Computed properties of W2O2Cl5F (C2/m)

W2O2Cl5F was modelled from WOF3 (Cmcm; itself a constructed crystal) by replacing 83.3% of the F by Cl in an ordered pattern.

How was it computed?
The DFT code relaxed the cell in r2SCAN+rVV10, with the DFT code's soft PAW datasets, plane waves to 500 eV, Gaussian smearing of 0.1 eV. That geometry also served for the hybrid HSE06. A copy was also relaxed with rVV10.

Computing times, on virtual CPUs of a shared AMD EPYC server
Method | k-points | One run
r2SCAN+rVV10 | 8×8×6 | 98 s on 2 CPUs
rVV10 | 8×8×6 | 85 s on 1 CPU
HSE06 | 8×8×6 | 60 s on 12 CPUs
One run is the wall time to compute the 10-atom cell from scratch, at fixed geometry with those k-points, plus any analysis of its bands, orbitals and charges, which differs between methods.

The cell's proportions changed by 61% as it relaxed. A machine-learned potential finds that this structure, once disturbed, distorts and gains at least 5 meV per atom. HSE06 tends to make a metal's bands too wide and its moments too large, so a GGA is often nearer to measurement. The density of states is a broadened average over interpolated bands, and can be 20% or more from the value at the Fermi level itself.

What does the calculation predict?
Property | Method and value
Formation energy (eV/atom) | r2SCAN+rVV10 gives −1.580, rVV10 gives −1.557
Volume per atom (Å³) | r2SCAN+rVV10 gives 22.58, rVV10 gives 22.52
Bulk modulus (GPa) | rVV10 gives 35
Density of states within 0.4 eV of E_F (states/eV per atom) | r2SCAN+rVV10 gives 0.62, HSE06 gives 0.44, rVV10 gives 0.62

It has no band gap in r2SCAN+rVV10, and the states at the Fermi level are mainly W d and Cl p. It has none in HSE06 either.

What is known of its stability?
At 0 K, r2SCAN+rVV10 finds it unstable, with imaginary vibration at the zone centre (down to 68i cm⁻¹).

Where are the atoms?
The crystal is monoclinic (C2/m). Its primitive cell in fractional coordinates:
a, b, c = 7.409, 7.409, 5.719 Å; α, β, γ = 87.51°, 92.49°, 46.35°
O 0 0 0
O 0 0 0.5
F 0.5 0.5 0
Cl 0.5 0.5 0.5
Cl 0.9346 0.4006 0.2213
Cl 0.0654 0.5994 0.7787
Cl 0.4006 0.9346 0.7787
Cl 0.5994 0.0654 0.2213
W 0.7981 0.2019 0.2297
W 0.2019 0.7981 0.7703